Relaxed structures: Sn(100) on N-ended Ta2N(−12−11) (ε-Fe2N structure)

The metal film is strained to fit the substrate, and the learned potential PET-MAD placed it. DFT then relaxed the substrate's upper half and the film's two nearest planes, with the rest of the film rigid.

The strained film alone (48 Sn atoms), relaxed in r2SCAN+rVV10:
48
Lattice="-5.7922 7.0747 0 -8.6411 -7.0747 0 0 0 30.0188" pbc="T T F"
Sn -2.909 2 14.604
Sn -5.391 -3.776 14.721
Sn -10.673 -1.607 15.049
Sn -1.022 -0.242 15.547
Sn -6.357 1.852 15.522
Sn -7.246 -1.457 15.634
Sn -4.372 -0.443 15.648
Sn -8.334 4.174 15.631
Sn -4.838 4.464 15.639
Sn -8.852 -4.045 15.653
Sn -12.581 0.727 15.693
Sn -9.254 0.979 15.668
Sn -3.095 2.238 17.691
Sn -5.505 -3.596 17.767
Sn -10.581 -1.862 18.075
Sn -1.196 -0.03 18.502
Sn -6.132 1.712 18.472
Sn -8.617 -4.155 18.574
Sn -7.427 -1.26 18.564
Sn -4.301 -0.704 18.566
Sn -12.442 0.563 18.591
Sn -9.377 1.151 18.578
Sn -8.161 4.029 18.551
Sn -4.994 4.641 18.565
Sn -8.386 -4.46 21.525
Sn -5.743 -3.281 21.525
Sn -10.317 -2.102 21.525
Sn -7.674 -0.923 21.525
Sn -4.066 -0.923 21.525
Sn -12.248 0.256 21.525
Sn -1.423 0.256 21.525
Sn -9.605 1.435 21.525
Sn -5.997 1.436 21.525
Sn -3.354 2.615 21.525
Sn -7.927 3.794 21.525
Sn -5.284 4.973 21.525
Sn -8.869 -3.871 24.459
Sn -5.261 -3.87 24.459
Sn -10.8 -1.512 24.459
Sn -7.191 -1.512 24.459
Sn -4.549 -0.333 24.459
Sn -0.94 -0.333 24.459
Sn -12.731 0.846 24.459
Sn -9.122 0.846 24.459
Sn -6.479 2.025 24.459
Sn -2.871 2.025 24.459
Sn -8.41 4.383 24.459
Sn -4.802 4.383 24.459

The substrate's slab alone (24 N and 48 Ta atoms), relaxed in r2SCAN+rVV10:
72
Lattice="-5.7922 7.0747 0 -8.6411 -7.0747 0 0 0 30.0188" pbc="T T F"
N -8.851 -5.278 5.5
N -12.713 -0.562 5.501
N -5.496 -0.562 5.501
N -7.427 1.796 5.5
Ta -8.592 -3.21 5.649
Ta -10.634 -0.716 5.649
Ta -3.417 -0.716 5.649
Ta -7.167 3.865 5.649
Ta -12.475 1.602 5.676
Ta -5.259 1.602 5.676
Ta -5.735 -2.687 5.88
Ta -9.558 1.981 5.88
Ta -2.342 1.981 5.88
Ta -4.311 4.387 5.88
Ta -7.58 -0.298 5.95
Ta -0.363 -0.298 5.95
N -9.099 -1.541 6.813
N -1.882 -1.541 6.813
Ta -8.698 -5.167 7.843
Ta -10.605 -2.775 7.81
Ta -3.389 -2.775 7.81
Ta -12.574 -0.433 7.844
Ta -5.357 -0.433 7.844
Ta -7.274 1.908 7.843
N -5.528 -2.589 7.971
N -9.42 2.165 7.97
N -2.204 2.165 7.97
N -4.104 4.486 7.971
Ta -7.668 -2.338 8.197
Ta -9.597 0.018 8.198
Ta -2.381 0.018 8.198
Ta -11.54 2.368 8.208
Ta -4.323 2.368 8.208
Ta -6.243 4.736 8.197
N -7.217 -5.908 9.18
N -5.792 1.166 9.18
Ta -5.346 -2.418 10.13
Ta -9.217 2.31 10.13
Ta -2 2.31 10.13
Ta -3.922 4.657 10.13
Ta -7.249 -0.027 10.2
Ta -0.033 -0.027 10.2
N -7.47 -2.146 10.374
N -9.37 0.175 10.374
N -2.153 0.175 10.374
N -6.046 4.929 10.374
Ta -7.627 -4.297 10.512
Ta -9.603 -1.954 10.54
Ta -2.386 -1.954 10.54
Ta -11.509 0.445 10.512
Ta -4.293 0.445 10.512
Ta -6.203 2.778 10.512
N -11.124 -3.199 11.489
N -3.907 -3.199 11.489
Ta -5.411 -4.43 12.395
Ta -3.986 2.645 12.395
Ta -7.275 -2.021 12.537
Ta -9.209 0.342 12.537
Ta -1.992 0.342 12.537
Ta -5.85 5.054 12.537
Ta -9.568 -4.039 12.614
Ta -11.64 -1.508 12.614
Ta -4.424 -1.508 12.614
Ta -8.143 3.036 12.614
Ta -7.734 -6.333 12.798
N -7.48 -4.163 12.835
N -11.35 0.563 12.835
N -4.133 0.563 12.835
Ta -6.31 0.742 12.798
N -6.056 2.912 12.835
N -7.737 -0.426 13.645
N -0.52 -0.426 13.645

The strained film alone (48 Sn atoms), relaxed in r2SCAN+rVV10:
48
Lattice="-5.7922 7.0747 0 -8.6411 -7.0747 0 0 0 30.0188" pbc="T T F"
Sn -8.991 -4.874 15.519
Sn -6.07 -4.034 15.509
Sn -10.922 -2.516 15.519
Sn -8.001 -1.676 15.509
Sn -4.671 -1.337 15.519
Sn -1.75 -0.497 15.509
Sn -12.853 -0.158 15.519
Sn -9.932 0.682 15.509
Sn -6.601 1.021 15.519
Sn -3.681 1.861 15.509
Sn -8.532 3.379 15.519
Sn -5.611 4.219 15.509
Sn -9.123 -4.721 18.466
Sn -5.942 -4.2 18.459
Sn -11.054 -2.363 18.466
Sn -7.872 -1.842 18.459
Sn -4.802 -1.184 18.466
Sn -1.621 -0.663 18.459
Sn -12.984 -0.005 18.466
Sn -9.803 0.516 18.459
Sn -6.733 1.174 18.466
Sn -3.552 1.695 18.459
Sn -8.664 3.532 18.466
Sn -5.483 4.054 18.459
Sn -8.856 -5.058 21.483
Sn -6.213 -3.879 21.483
Sn -10.786 -2.7 21.483
Sn -8.143 -1.52 21.483
Sn -4.535 -1.52 21.483
Sn -12.717 -0.341 21.483
Sn -1.892 -0.341 21.483
Sn -10.074 0.838 21.483
Sn -6.466 0.838 21.483
Sn -3.823 2.017 21.483
Sn -8.397 3.196 21.483
Sn -5.754 4.375 21.483
Sn -9.338 -4.468 24.417
Sn -5.73 -4.468 24.417
Sn -11.269 -2.11 24.417
Sn -7.661 -2.11 24.417
Sn -5.018 -0.931 24.417
Sn -1.409 -0.931 24.417
Sn -13.2 0.248 24.417
Sn -9.592 0.248 24.417
Sn -6.949 1.427 24.417
Sn -3.34 1.427 24.417
Sn -8.879 3.785 24.417
Sn -5.271 3.786 24.417
